Relaxed structures from a DFT study of the C54 TiSi2(001) / 3.4 O atoms per nm² / C54 TiSi2(001) junction

They can include metastable forms and reference structures, such as a clean host or a free molecule. Learned potentials proposed many of the starting structures, and made any amorphous part.

The stack (O2Si60Ti30), relaxed in r2SCAN under constraints:
92
Lattice="8.2279 0 0 -4.114 7.1682 0 0 0 33" pbc="T T F"
Ti 2.057 1.195 6.5
Si 4.834 1.195 6.5
Si 7.508 1.195 6.5
Ti -2.057 3.584 6.5
Si 0.72 3.584 6.5
Si 3.394 3.584 6.5
Si -3.394 5.973 6.5
Si -0.72 5.973 6.5
Ti 2.057 5.973 6.5
Ti 0 0 8.63
Si 2.777 0 8.63
Si 5.451 0 8.63
Si -1.337 2.389 8.63
Si 1.337 2.389 8.63
Ti 4.114 2.389 8.63
Ti 0 4.779 8.63
Si 2.777 4.779 8.63
Si 5.451 4.779 8.63
Si 4.808 3.599 10.744
Si 0.731 1.184 10.796
Si 3.412 1.184 10.758
Ti 6.184 1.187 10.768
Si -0.717 3.587 10.793
Ti 2.049 3.586 10.769
Ti -2.051 5.969 10.797
Si 0.747 5.964 10.772
Si 3.376 5.983 10.773
Si 2.769 2.354 12.837
Si 5.509 2.486 12.798
Ti 0.017 2.386 12.942
Si -1.316 4.769 12.947
Si 1.31 4.779 12.918
Ti 4.119 4.811 12.873
Ti -0.012 7.132 12.891
Si 2.802 7.162 12.923
Si -2.787 7.156 12.95
Si 5.057 1.162 14.759
Si 3.114 3.718 14.831
Si -0.668 1.188 15.125
Ti 2.1 1.198 15.083
Ti 6.152 3.543 15.091
Si -3.383 5.923 15.117
Si -0.742 5.935 15.105
Ti 2.051 5.955 15.127
Si 0.704 3.542 15.161
O 4.133 2.508 15.479
O 5.002 0.599 16.367
Si -1.218 2.359 17.341
Si 1.357 2.363 17.303
Ti 0.019 4.728 17.316
Si 2.877 4.69 17.276
Si 5.44 4.735 17.307
Ti -4.064 7.135 17.292
Si -1.434 7.06 17.272
Ti 4.235 2.288 17.442
Si 1.638 6.865 17.583
Ti -2.003 5.899 19.444
Si 0.817 1.136 19.452
Si 3.475 1.069 19.482
Ti 6.257 1.148 19.526
Si -0.645 3.527 19.475
Ti 2.145 3.512 19.463
Si 4.922 3.526 19.528
Si 0.722 5.857 19.541
Si 3.465 5.904 19.465
Ti 0.069 2.32 21.604
Si 2.853 2.308 21.598
Si 5.499 2.329 21.63
Si -1.269 4.711 21.608
Si 1.413 4.697 21.615
Ti 4.171 4.715 21.619
Si -2.725 7.098 21.598
Ti 0.066 7.093 21.632
Si 2.857 7.094 21.615
Ti 2.123 1.125 23.758
Si 4.9 1.125 23.758
Si 7.574 1.125 23.758
Ti -1.991 3.515 23.758
Si 0.786 3.515 23.758
Si 3.46 3.515 23.758
Si -3.328 5.904 23.758
Si -0.654 5.904 23.758
Ti 2.123 5.904 23.758
Si -1.271 2.32 25.888
Si 1.403 2.32 25.888
Ti 4.18 2.32 25.888
Ti 0.066 4.709 25.888
Si 2.843 4.709 25.888
Si 5.517 4.709 25.888
Ti -4.048 7.099 25.888
Si -1.271 7.099 25.888
Si 1.403 7.099 25.888

The stack (O2Si60Ti30), relaxed in r2SCAN under constraints:
92
Lattice="8.2279 0 0 -4.114 7.1682 0 0 0 33" pbc="T T F"
Ti 2.057 1.195 6.5
Si 4.834 1.195 6.5
Si 7.508 1.195 6.5
Ti -2.057 3.584 6.5
Si 0.72 3.584 6.5
Si 3.394 3.584 6.5
Si -3.394 5.973 6.5
Si -0.72 5.973 6.5
Ti 2.057 5.973 6.5
Ti 0 0 8.63
Si 2.777 0 8.63
Si 5.451 0 8.63
Si -1.337 2.389 8.63
Si 1.337 2.389 8.63
Ti 4.114 2.389 8.63
Ti 0 4.779 8.63
Si 2.777 4.779 8.63
Si 5.451 4.779 8.63
Si 0.726 1.192 10.793
Si 3.398 1.209 10.761
Ti 6.18 1.188 10.755
Si -0.727 3.587 10.791
Ti 2.051 3.584 10.777
Si 4.819 3.605 10.753
Ti -2.051 5.976 10.793
Si 0.745 5.96 10.763
Si 3.384 5.964 10.778
Si 5.461 2.435 12.805
Ti -0.027 7.134 12.846
Si 1.321 0.005 12.949
Ti -0.002 2.387 12.94
Si 2.762 2.377 12.884
Si -1.329 4.778 12.933
Si 1.314 4.78 12.917
Ti 4.118 4.786 12.927
Si 2.81 7.154 12.891
Si 5.139 1.058 14.723
Si 3.217 3.675 14.999
Ti 2.117 1.231 15.113
Si 7.532 1.177 15.12
Si 0.694 3.607 15.09
Ti 6.14 3.572 15.05
Si -3.378 5.966 15.101
Si -0.718 6.024 15.104
Ti 2.046 6.003 15.09
O 4.241 2.263 15.553
Si -1.123 2.362 17.209
Si 2.833 4.771 17.234
Si 1.324 2.422 17.274
Ti -0.04 4.801 17.265
Si 5.423 4.802 17.281
Si -1.385 7.147 17.304
Ti -4.039 7.157 17.27
Si 1.554 6.919 17.356
O 5.558 1.494 17.5
Ti 3.894 2.503 17.505
Si 0.632 1.241 19.438
Si -0.852 3.62 19.415
Ti 1.982 3.652 19.429
Ti -2.144 6.018 19.438
Si 0.614 6.026 19.446
Si 3.316 6.034 19.434
Si 3.259 1.213 19.536
Ti 6.075 1.274 19.497
Si 4.778 3.676 19.532
Ti 4.05 0.045 21.609
Si 6.831 0.042 21.58
Si 1.258 0.056 21.59
Ti -0.079 2.443 21.578
Si 2.704 2.455 21.593
Si 5.362 2.451 21.621
Si -1.393 4.831 21.584
Si 1.252 4.823 21.585
Ti 4.037 4.845 21.607
Ti 1.986 1.248 23.739
Si 4.763 1.248 23.739
Si 7.437 1.248 23.739
Si 0.649 3.638 23.739
Si 3.323 3.638 23.739
Ti 6.1 3.638 23.739
Si -0.791 6.027 23.739
Ti 1.986 6.027 23.739
Si 4.763 6.027 23.739
Si 2.706 0.053 25.869
Si 5.38 0.053 25.869
Ti 8.157 0.053 25.869
Si 1.266 2.443 25.869
Ti 4.043 2.443 25.869
Si 6.82 2.443 25.869
Ti -0.071 4.832 25.869
Si 2.706 4.832 25.869
Si 5.38 4.832 25.869

The stack (O2Si60Ti30), relaxed in r2SCAN under constraints:
92
Lattice="8.2279 0 0 -4.114 7.1682 0 0 0 33" pbc="T T F"
Ti 2.057 1.195 6.5
Si 4.834 1.195 6.5
Si 7.508 1.195 6.5
Ti -2.057 3.584 6.5
Si 0.72 3.584 6.5
Si 3.394 3.584 6.5
Si -3.394 5.973 6.5
Si -0.72 5.973 6.5
Ti 2.057 5.973 6.5
Ti 0 0 8.63
Si 2.777 0 8.63
Si 5.451 0 8.63
Si -1.337 2.389 8.63
Si 1.337 2.389 8.63
Ti 4.114 2.389 8.63
Ti 0 4.779 8.63
Si 2.777 4.779 8.63
Si 5.451 4.779 8.63
Ti -2.061 5.982 10.736
Si 0.724 1.209 10.789
Si 3.364 1.204 10.767
Ti 6.165 1.195 10.773
Si -0.716 3.567 10.777
Ti 2.061 3.584 10.776
Si 4.85 3.588 10.785
Si 0.733 5.967 10.776
Si 3.377 5.973 10.794
Si -1.413 4.751 12.818
Si 1.346 0.005 12.89
Ti 4.137 0.037 12.871
Si 6.916 0.033 12.94
Si 5.435 2.363 12.94
Si 1.38 4.757 12.922
Ti 4.11 4.775 12.948
Ti 0.002 2.388 12.952
Si 2.799 2.403 12.959
Si -0.42 5.701 14.733
Si 4.642 6.158 14.997
Ti 2.066 1.143 15.131
Si 4.778 1.228 15.121
Si 7.52 1.17 15.129
Si 3.454 3.529 15.136
Ti -2.054 3.589 15.057
Ti 2.048 5.969 15.106
Si 0.718 3.603 15.154
O -1.885 5.947 15.619
Si -0.532 3.371 17.257
Ti 2.119 3.541 17.35
Si 3.497 5.894 17.285
Si 0.671 1.244 17.352
Si 3.423 1.242 17.373
Ti 6.147 1.23 17.353
Si 4.78 3.652 17.357
Si 1.026 5.942 17.411
O -0.544 5.149 17.565
Ti -2.236 6.121 17.574
Si 5.355 0.031 19.521
Ti 8.146 0.056 19.513
Si 1.258 2.421 19.531
Si -1.39 2.49 19.502
Ti 4.053 2.454 19.523
Si 2.689 4.848 19.515
Si 2.738 0.122 19.618
Si 5.318 4.797 19.614
Ti -0.083 4.859 19.58
Si 7.423 1.244 21.673
Ti 1.999 1.265 21.718
Si 4.794 1.266 21.69
Si 0.687 3.635 21.687
Si 3.32 3.645 21.689
Ti 6.12 3.638 21.714
Si -3.44 6.048 21.694
Si -0.797 6.036 21.717
Ti 1.992 6.03 21.693
Si 1.277 0.061 23.843
Ti 4.054 0.061 23.843
Si 6.831 0.061 23.843
Ti -0.06 2.45 23.843
Si 2.717 2.45 23.843
Si 5.391 2.45 23.843
Si -1.397 4.84 23.843
Si 1.277 4.84 23.843
Ti 4.054 4.84 23.843
Si 0.66 1.256 25.974
Si 3.334 1.256 25.974
Ti 6.111 1.256 25.974
Si -0.78 3.645 25.974
Ti 1.997 3.645 25.974
Si 4.774 3.645 25.974
Ti -2.117 6.035 25.974
Si 0.66 6.035 25.974
Si 3.334 6.035 25.974

The stack (O2Si60Ti30), relaxed in r2SCAN under constraints:
92
Lattice="8.2279 0 0 -4.114 7.1682 0 0 0 33" pbc="T T F"
Ti 2.057 1.195 6.5
Si 4.834 1.195 6.5
Si 7.508 1.195 6.5
Ti -2.057 3.584 6.5
Si 0.72 3.584 6.5
Si 3.394 3.584 6.5
Si -3.394 5.973 6.5
Si -0.72 5.973 6.5
Ti 2.057 5.973 6.5
Ti 0 0 8.63
Si 2.777 0 8.63
Si 5.451 0 8.63
Si -1.337 2.389 8.63
Si 1.337 2.389 8.63
Ti 4.114 2.389 8.63
Ti 0 4.779 8.63
Si 2.777 4.779 8.63
Si 5.451 4.779 8.63
Ti 6.176 1.188 10.736
Si 0.739 1.192 10.802
Si 3.378 1.206 10.789
Si -0.74 3.585 10.769
Ti 2.055 3.582 10.788
Si 4.837 3.596 10.774
Ti -2.053 5.988 10.765
Si 0.744 5.971 10.772
Si 3.397 5.953 10.787
Si 5.49 2.38 12.831
Ti -0.017 2.407 12.932
Si -1.303 4.831 12.871
Ti -0.022 7.147 12.906
Si 2.756 7.14 12.857
Si 2.747 2.403 12.962
Si 1.336 4.763 12.97
Ti 4.134 4.772 12.954
Si -2.779 7.136 12.969
Si 4.604 1.433 14.85
Si -0.498 0.964 14.898
Ti -2.076 3.652 14.908
Si 0.693 3.654 15.134
Ti 2.07 5.984 15.138
Ti 2.074 1.171 15.171
Si 3.426 3.56 15.158
Si -0.657 5.92 15.165
Si -3.429 6.008 15.2
O 6.1 0.931 15.628
O 6.195 3.136 16.841
Si 0.693 1.147 17.388
Si 3.411 1.06 17.429
Ti 2.072 3.511 17.361
Ti -2.061 5.933 17.416
Si 0.671 5.947 17.412
Si 3.438 5.883 17.381
Ti 6.188 1.105 17.613
Si -0.465 3.297 17.632
Si 4.652 3.735 17.572
Si 1.384 2.294 19.564
Ti 4.133 2.303 19.608
Ti 0.012 4.721 19.593
Si 2.803 4.72 19.568
Si 5.501 4.706 19.618
Si 1.319 7.049 19.65
Si -1.325 7.111 19.579
Ti 4.126 7.088 19.59
Si -1.332 2.321 19.713
Ti 2.072 1.121 21.745
Si 0.752 3.506 21.735
Si 3.388 3.508 21.732
Si -3.369 5.903 21.739
Si -0.726 5.898 21.75
Si 4.865 1.12 21.762
Si 7.522 1.102 21.757
Ti 6.181 3.521 21.786
Ti 2.076 5.885 21.759
Ti 0.014 2.315 23.896
Si 2.791 2.315 23.896
Si 5.465 2.315 23.896
Si -1.323 4.705 23.896
Si 1.351 4.705 23.896
Ti 4.128 4.705 23.896
Si -2.763 7.094 23.896
Ti 0.014 7.094 23.896
Si 2.791 7.094 23.896
Si 0.734 1.121 26.027
Si 3.408 1.121 26.027
Ti 6.185 1.121 26.027
Si -0.706 3.51 26.027
Ti 2.071 3.51 26.027
Si 4.848 3.51 26.027
Ti -2.043 5.9 26.027
Si 0.734 5.9 26.027
Si 3.408 5.9 26.027

The stack (O2Si60Ti30), relaxed in r2SCAN under constraints:
92
Lattice="8.2279 0 0 -4.114 7.1682 0 0 0 33" pbc="T T F"
Ti 2.057 1.195 6.5
Si 4.834 1.195 6.5
Si 7.508 1.195 6.5
Ti -2.057 3.584 6.5
Si 0.72 3.584 6.5
Si 3.394 3.584 6.5
Si -3.394 5.973 6.5
Si -0.72 5.973 6.5
Ti 2.057 5.973 6.5
Ti 0 0 8.63
Si 2.777 0 8.63
Si 5.451 0 8.63
Si -1.337 2.389 8.63
Si 1.337 2.389 8.63
Ti 4.114 2.389 8.63
Ti 0 4.779 8.63
Si 2.777 4.779 8.63
Si 5.451 4.779 8.63
Si 0.724 1.189 10.781
Si 3.389 1.2 10.78
Ti 6.169 1.198 10.763
Si -0.73 3.589 10.774
Ti 2.054 3.583 10.768
Si 4.83 3.587 10.778
Ti -2.059 5.975 10.778
Si 0.724 5.971 10.773
Si 3.392 5.973 10.773
Si 1.342 0.005 12.917
Si 6.876 0.001 12.873
Ti 0.013 2.4 12.9
Si 2.781 2.389 12.902
Si 5.47 2.401 12.882
Si -1.322 4.772 12.905
Si 1.322 4.776 12.886
Ti 4.114 4.789 12.912
Ti -0.002 7.162 12.9
Si 4.823 1.242 14.981
Si 7.54 1.157 14.967
Si 3.345 3.616 15.012
Ti 6.153 3.583 15.043
Ti 2.052 5.954 14.988
Ti 2.064 1.195 15.063
Si 0.727 3.599 15.067
Si -3.377 5.978 15.064
Si -0.741 5.962 15.057
Si -1.138 2.457 17.029
Si 1.088 7.096 16.96
Ti 3.995 2.404 17.087
Si 2.76 4.807 17.238
Si 5.451 4.767 17.211
Ti -4.097 7.158 17.24
Si 2.775 0.019 17.256
Si 1.3 2.38 17.267
Ti 0.016 4.788 17.272
O 6.439 0.946 17.66
O 4.742 2.038 18.937
Si 4.712 3.765 19.347
Si 0.767 1.169 19.441
Ti 2.039 3.577 19.419
Ti -1.994 5.936 19.406
Si 3.246 1.175 19.513
Si -0.668 3.572 19.452
Si 0.798 5.926 19.466
Si 3.382 5.952 19.471
Ti 6.333 1.107 19.659
Ti 0.058 2.362 21.601
Si 2.881 2.39 21.586
Ti 4.202 4.736 21.586
Si -1.246 4.759 21.591
Si 1.394 4.754 21.607
Si -2.688 7.133 21.594
Ti 0.085 7.141 21.623
Si 5.536 2.384 21.706
Si 2.9 7.088 21.695
Si -0.627 1.163 23.771
Ti 2.15 1.163 23.771
Si 4.927 1.163 23.771
Ti -1.964 3.552 23.771
Si 0.813 3.552 23.771
Si 3.487 3.552 23.771
Si -3.301 5.942 23.771
Si -0.627 5.942 23.771
Ti 2.15 5.942 23.771
Si -1.244 2.358 25.902
Si 1.43 2.358 25.902
Ti 4.207 2.358 25.902
Si -2.684 4.747 25.902
Ti 0.093 4.747 25.902
Si 2.87 4.747 25.902
Ti -4.021 7.136 25.902
Si -1.244 7.136 25.902
Si 1.43 7.136 25.902

The stack (O2Si60Ti30), relaxed in r2SCAN under constraints:
92
Lattice="8.2279 0 0 -4.114 7.1682 0 0 0 33" pbc="T T F"
Ti 2.057 1.195 6.5
Si 4.834 1.195 6.5
Si 7.508 1.195 6.5
Ti -2.057 3.584 6.5
Si 0.72 3.584 6.5
Si 3.394 3.584 6.5
Si -3.394 5.973 6.5
Si -0.72 5.973 6.5
Ti 2.057 5.973 6.5
Ti 0 0 8.63
Si 2.777 0 8.63
Si 5.451 0 8.63
Si -1.337 2.389 8.63
Si 1.337 2.389 8.63
Ti 4.114 2.389 8.63
Ti 0 4.779 8.63
Si 2.777 4.779 8.63
Si 5.451 4.779 8.63
Si 0.715 1.197 10.778
Si 3.406 1.182 10.768
Ti 6.172 1.187 10.775
Si -0.727 3.589 10.78
Ti 2.054 3.59 10.769
Si 4.843 3.577 10.764
Ti -2.059 5.975 10.768
Si 0.728 5.965 10.797
Si 3.377 5.982 10.774
Si 2.713 2.337 12.837
Si 1.35 0.015 12.885
Ti 4.12 0.001 12.928
Ti -0.024 2.386 12.921
Si 5.442 2.385 12.877
Si -1.314 4.801 12.89
Si 1.363 4.762 12.943
Ti 4.132 4.787 12.87
Si 2.775 7.152 12.919
Si 3.559 3.401 14.841
Ti 2.053 1.203 15.048
Ti -1.999 3.562 14.979
Si -3.422 6.059 14.975
Si 4.859 1.201 15.085
Si 7.484 1.19 15.067
Si 0.678 3.559 15.07
Ti 2.091 5.934 15.105
Si -0.709 5.985 15.058
O 3.208 4.219 16.289
Si -2.523 5.044 16.92
Ti 8.181 0.048 17.237
Si 2.767 0.064 17.249
Si 5.369 0.063 17.208
Si -1.342 2.385 17.203
Ti 4.069 2.443 17.235
Ti -0.046 4.787 17.236
Si 1.251 2.384 17.255
Si 2.436 5.044 17.538
O 4.926 4.224 18.168
Si 0.652 1.191 19.403
Si 3.275 1.198 19.383
Ti 6.082 1.202 19.407
Si -0.768 3.558 19.402
Ti -2.182 5.935 19.352
Si 0.614 5.987 19.412
Ti 1.907 3.565 19.481
Si 3.33 6.056 19.49
Si 4.581 3.404 19.616
Ti 4.014 0.001 21.543
Ti -0.067 2.384 21.548
Si -1.453 4.761 21.515
Si -2.875 7.156 21.54
Si 6.793 0.013 21.569
Si 5.418 2.338 21.614
Si 2.703 2.378 21.578
Si 1.215 4.805 21.567
Ti 4.006 4.786 21.589
Ti 1.966 1.193 23.706
Si 4.743 1.193 23.706
Si 7.417 1.193 23.706
Si 0.629 3.583 23.706
Si 3.303 3.583 23.706
Ti 6.08 3.583 23.706
Si -0.811 5.972 23.706
Ti 1.966 5.972 23.706
Si 4.743 5.972 23.706
Si 1.246 2.388 25.836
Ti 4.023 2.388 25.836
Si 6.8 2.388 25.836
Ti -0.091 4.777 25.836
Si 2.686 4.777 25.836
Si 5.36 4.777 25.836
Si -1.428 7.167 25.836
Si 1.246 7.167 25.836
Ti 4.023 7.167 25.836

The stack (O2Si60Ti30), relaxed in r2SCAN under constraints:
92
Lattice="8.2279 0 0 -4.114 7.1682 0 0 0 33" pbc="T T F"
Ti 2.057 1.195 6.5
Si 4.834 1.195 6.5
Si 7.508 1.195 6.5
Ti -2.057 3.584 6.5
Si 0.72 3.584 6.5
Si 3.394 3.584 6.5
Si -3.394 5.973 6.5
Si -0.72 5.973 6.5
Ti 2.057 5.973 6.5
Ti 0 0 8.63
Si 2.777 0 8.63
Si 5.451 0 8.63
Si -1.337 2.389 8.63
Si 1.337 2.389 8.63
Ti 4.114 2.389 8.63
Ti 0 4.779 8.63
Si 2.777 4.779 8.63
Si 5.451 4.779 8.63
Si 0.706 1.204 10.778
Si 3.392 1.208 10.768
Ti 6.165 1.193 10.782
Si -0.73 3.58 10.788
Ti 2.046 3.596 10.761
Si 4.834 3.579 10.776
Ti -2.053 5.97 10.777
Si 0.73 5.967 10.773
Si 3.381 5.969 10.777
Si 2.753 2.408 12.844
Si 1.344 0.021 12.871
Ti 0.002 2.384 12.947
Si 5.438 2.417 12.913
Si -1.295 4.791 12.904
Si 1.315 4.784 12.929
Ti 4.126 4.783 12.905
Ti 0.004 7.15 12.873
Si 2.783 7.142 12.909
Si 5.088 1.113 14.927
Ti 2.008 1.165 15.03
Ti -1.902 3.584 15.046
Si 3.474 3.742 15.041
Si -3.365 6.088 14.991
Si 7.535 1.165 15.101
Si 0.846 3.571 15.113
Ti 2.094 5.932 15.113
Si -0.715 5.994 15.105
O 3.715 2.055 15.494
O 4.752 3.751 16.432
Si -2.63 5.061 17.115
Si 1.266 7.116 17.248
Ti 4.109 7.121 17.247
Si -1.205 2.274 17.281
Si 1.276 2.339 17.279
Ti -0.083 4.706 17.255
Si -1.282 7.15 17.321
Si 2.517 4.88 17.363
Ti 4.105 2.215 17.49
Si 0.71 1.116 19.42
Ti 6.136 1.128 19.412
Si -0.739 3.512 19.43
Ti 2.09 3.491 19.419
Ti -2.073 5.884 19.411
Si 0.708 5.88 19.419
Si 3.419 5.905 19.435
Si 3.355 1.08 19.549
Si 4.839 3.541 19.506
Ti -0.02 2.303 21.568
Si 2.761 2.303 21.596
Si 5.422 2.312 21.571
Si -1.349 4.689 21.573
Si 1.309 4.686 21.555
Ti 4.083 4.706 21.596
Si -2.811 7.083 21.565
Ti -0.01 7.061 21.598
Si 2.762 7.09 21.559
Ti 2.034 1.107 23.721
Si 4.811 1.107 23.721
Si 7.485 1.107 23.721
Si 0.697 3.496 23.721
Si 3.371 3.496 23.721
Ti 6.148 3.496 23.721
Si -0.743 5.886 23.721
Ti 2.034 5.886 23.721
Si 4.811 5.886 23.721
Si 1.314 2.302 25.851
Ti 4.091 2.302 25.851
Si 6.868 2.302 25.851
Ti -0.023 4.691 25.851
Si 2.754 4.691 25.851
Si 5.428 4.691 25.851
Si -1.36 7.081 25.851
Si 1.314 7.081 25.851
Ti 4.091 7.081 25.851

The stack (O2Si60Ti30), relaxed in r2SCAN under constraints:
92
Lattice="8.2279 0 0 -4.114 7.1682 0 0 0 33" pbc="T T F"
Ti 2.057 1.195 6.5
Si 4.834 1.195 6.5
Si 7.508 1.195 6.5
Ti -2.057 3.584 6.5
Si 0.72 3.584 6.5
Si 3.394 3.584 6.5
Si -3.394 5.973 6.5
Si -0.72 5.973 6.5
Ti 2.057 5.973 6.5
Ti 0 0 8.63
Si 2.777 0 8.63
Si 5.451 0 8.63
Si -1.337 2.389 8.63
Si 1.337 2.389 8.63
Ti 4.114 2.389 8.63
Ti 0 4.779 8.63
Si 2.777 4.779 8.63
Si 5.451 4.779 8.63
Si 0.722 1.195 10.78
Si 3.378 1.202 10.773
Ti 6.169 1.193 10.773
Si -0.714 3.575 10.774
Ti 2.054 3.59 10.771
Si 4.834 3.585 10.766
Ti -2.061 5.974 10.775
Si 0.721 5.976 10.783
Si 3.376 5.982 10.771
Si 6.902 0.006 12.918
Ti 0.004 2.387 12.922
Si 2.795 2.407 12.896
Si 5.419 2.396 12.88
Si -1.365 4.726 12.879
Si 1.336 4.795 12.906
Ti 4.121 4.798 12.89
Si -2.794 7.165 12.893
Ti -0.012 7.153 12.896
Si 4.938 1.116 15.021
Ti 2.012 1.226 14.991
Si 3.372 3.669 14.99
Si -0.685 5.791 14.953
Si 7.493 1.199 15.077
Ti 6.119 3.525 15.068
Si 0.751 3.604 15.053
Si -3.362 5.974 15.071
Ti 2.054 6.01 15.094
O 3.587 1.033 16.249
Si -1.419 6.875 17.006
Ti 0.091 0.063 17.227
Si -1.138 2.471 17.216
Si 1.315 2.472 17.223
Ti 4.208 2.625 17.227
Si -2.74 4.794 17.237
Ti 0.087 4.789 17.226
Si 2.914 4.79 17.203
Si 1.596 6.876 17.426
O 4.818 1.026 18.196
Ti -1.87 6.007 19.344
Si 3.474 1.116 19.432
Si 0.925 1.199 19.372
Ti 6.399 1.223 19.447
Ti 2.29 3.523 19.373
Si -0.562 3.601 19.4
Si 3.551 5.968 19.381
Si 5.04 3.666 19.461
Si 0.867 5.794 19.492
Si 1.509 0.005 21.52
Ti 0.18 2.386 21.529
Si 5.616 2.408 21.542
Si -1.147 4.791 21.532
Si 2.984 7.159 21.546
Si 2.993 2.386 21.557
Si 1.544 4.727 21.558
Ti 4.289 4.794 21.557
Ti 0.198 7.148 21.552
Si -0.532 1.194 23.688
Ti 2.245 1.194 23.688
Si 5.022 1.194 23.688
Ti -1.869 3.583 23.688
Si 0.908 3.583 23.688
Si 3.582 3.583 23.688
Si -3.206 5.973 23.688
Si -0.532 5.973 23.688
Ti 2.245 5.973 23.688
Si -1.149 2.388 25.819
Si 1.525 2.388 25.819
Ti 4.302 2.388 25.819
Si -2.589 4.778 25.819
Ti 0.188 4.778 25.819
Si 2.965 4.778 25.819
Ti -3.926 7.167 25.819
Si -1.149 7.167 25.819
Si 1.525 7.167 25.819

The stack (O2Si60Ti30), relaxed in r2SCAN under constraints:
92
Lattice="8.2279 0 0 -4.114 7.1682 0 0 0 33" pbc="T T F"
Ti 2.057 1.195 6.5
Si 4.834 1.195 6.5
Si 7.508 1.195 6.5
Ti -2.057 3.584 6.5
Si 0.72 3.584 6.5
Si 3.394 3.584 6.5
Si -3.394 5.973 6.5
Si -0.72 5.973 6.5
Ti 2.057 5.973 6.5
Ti 0 0 8.63
Si 2.777 0 8.63
Si 5.451 0 8.63
Si -1.337 2.389 8.63
Si 1.337 2.389 8.63
Ti 4.114 2.389 8.63
Ti 0 4.779 8.63
Si 2.777 4.779 8.63
Si 5.451 4.779 8.63
Si 0.739 1.19 10.771
Si 3.381 1.195 10.772
Ti 6.174 1.192 10.766
Si -0.73 3.572 10.777
Ti 2.056 3.587 10.764
Si 4.848 3.589 10.797
Ti -2.05 5.966 10.764
Si 0.736 5.98 10.776
Si 3.385 5.964 10.797
Ti 4.101 0.004 12.916
Si 6.88 0.021 12.925
Ti 0.019 2.378 12.916
Si 2.811 2.422 12.885
Si 5.468 2.361 12.925
Si -1.329 4.766 12.906
Si 1.335 4.784 12.906
Si -2.805 7.129 12.885
Ti 4.117 4.775 12.985
Ti 2.062 1.19 14.958
Si 0.745 3.634 15.015
Si -0.734 5.912 15.015
Si 7.55 1.115 15.076
Si 4.802 1.263 15.075
Ti 6.151 3.579 15.067
Ti 2.088 5.967 15.066
Si 3.474 3.503 15.15
Si -3.463 6.044 15.15
O 2.064 1.188 16.939
Si -0.606 3.289 16.994
Si 0.619 6.253 16.993
Ti 6.176 1.186 17.378
Ti 2.04 3.563 17.395
Si 4.825 3.624 17.368
Si 3.416 5.916 17.367
Ti -2.028 5.977 17.395
Si 3.621 0.975 17.737
Si 0.505 1.398 17.738
O 0.008 4.77 17.746
Si -1.332 2.383 19.607
Ti 4.139 2.406 19.635
Si 5.409 4.744 19.587
Si 2.835 4.791 19.587
Ti 4.106 7.129 19.634
Si 1.346 7.153 19.608
Si 1.371 2.417 19.718
Ti 0.009 4.768 19.745
Si -1.353 7.118 19.718
Ti 2.066 1.182 21.815
Si 4.864 1.178 21.77
Si 7.495 1.186 21.77
Ti -2.043 3.576 21.782
Si 0.738 3.567 21.834
Si 3.384 3.575 21.781
Si -3.366 5.958 21.78
Si -0.721 5.966 21.834
Ti 2.061 5.957 21.782
Ti 0.012 2.375 23.942
Si 2.789 2.375 23.942
Si 5.463 2.375 23.942
Si -1.325 4.764 23.942
Si 1.349 4.764 23.942
Ti 4.126 4.764 23.942
Si -2.765 7.153 23.942
Ti 0.012 7.153 23.942
Si 2.789 7.153 23.942
Si 0.732 1.18 26.073
Si 3.406 1.18 26.073
Ti 6.183 1.18 26.073
Si -0.708 3.569 26.073
Ti 2.069 3.569 26.073
Si 4.846 3.569 26.073
Ti -2.045 5.959 26.073
Si 0.732 5.959 26.073
Si 3.406 5.959 26.073

The stack (O2Si60Ti30), relaxed in r2SCAN under constraints:
92
Lattice="8.2279 0 0 -4.114 7.1682 0 0 0 33" pbc="T T F"
Ti 2.057 1.195 6.5
Si 4.834 1.195 6.5
Si 7.508 1.195 6.5
Ti -2.057 3.584 6.5
Si 0.72 3.584 6.5
Si 3.394 3.584 6.5
Si -3.394 5.973 6.5
Si -0.72 5.973 6.5
Ti 2.057 5.973 6.5
Ti 0 0 8.63
Si 2.777 0 8.63
Si 5.451 0 8.63
Si -1.337 2.389 8.63
Si 1.337 2.389 8.63
Ti 4.114 2.389 8.63
Ti 0 4.779 8.63
Si 2.777 4.779 8.63
Si 5.451 4.779 8.63
Ti 2.058 3.584 10.737
Si 0.749 1.192 10.777
Si 3.394 1.175 10.792
Ti 6.18 1.187 10.773
Si -0.734 3.595 10.778
Si 4.85 3.572 10.778
Ti -2.064 5.981 10.773
Si 0.721 5.993 10.792
Si 3.367 5.975 10.777
Si 5.443 2.344 12.902
Ti -0.035 2.366 12.898
Si 2.706 2.36 12.851
Si -1.327 4.824 12.902
Si 1.409 4.808 12.852
Ti 4.15 4.802 12.898
Ti 4.115 0 12.997
Si 6.919 0.017 12.971
Si -2.804 7.151 12.971
Si 3.637 3.354 14.822
Si 0.48 3.813 14.823
Ti -2.056 3.584 14.991
Ti 2.055 1.223 15.132
Ti 2.062 5.945 15.132
Si 7.575 1.13 15.156
Si 4.767 1.219 15.213
Si -0.65 5.949 15.213
Si -3.459 6.037 15.156
O 2.058 3.583 15.596
O -2.056 3.585 16.962
Si 0.653 1.218 17.344
Si 3.464 5.948 17.344
Si 3.461 1.13 17.401
Ti 6.168 1.223 17.425
Ti -2.052 5.944 17.425
Si 0.655 6.037 17.401
Ti 2.058 3.583 17.567
Si -0.477 3.354 17.734
Si 4.593 3.813 17.735
Si 2.806 0.016 19.586
Ti -4.112 7.167 19.56
Si 1.311 7.15 19.586
Si 1.329 2.343 19.655
Ti 4.08 2.365 19.659
Si 6.821 2.359 19.705
Si -2.704 4.808 19.706
Ti 0.037 4.801 19.659
Si 2.787 4.823 19.655
Ti 2.066 1.187 21.784
Si 4.863 1.192 21.779
Si 7.508 1.175 21.765
Ti -2.056 3.584 21.82
Si 0.736 3.572 21.779
Si 3.38 3.595 21.779
Si -3.393 5.993 21.765
Si -0.747 5.975 21.78
Ti 2.05 5.981 21.783
Ti 0.002 2.389 23.926
Si 2.779 2.389 23.926
Si 5.453 2.389 23.926
Si -1.335 4.778 23.926
Si 1.339 4.778 23.926
Ti 4.116 4.778 23.926
Si -2.775 7.167 23.926
Ti 0.002 7.167 23.926
Si 2.779 7.167 23.926
Si 0.722 1.194 26.057
Si 3.396 1.194 26.057
Ti 6.173 1.194 26.057
Si -0.718 3.583 26.057
Ti 2.059 3.583 26.057
Si 4.836 3.583 26.057
Ti -2.055 5.973 26.057
Si 0.722 5.973 26.057
Si 3.396 5.973 26.057
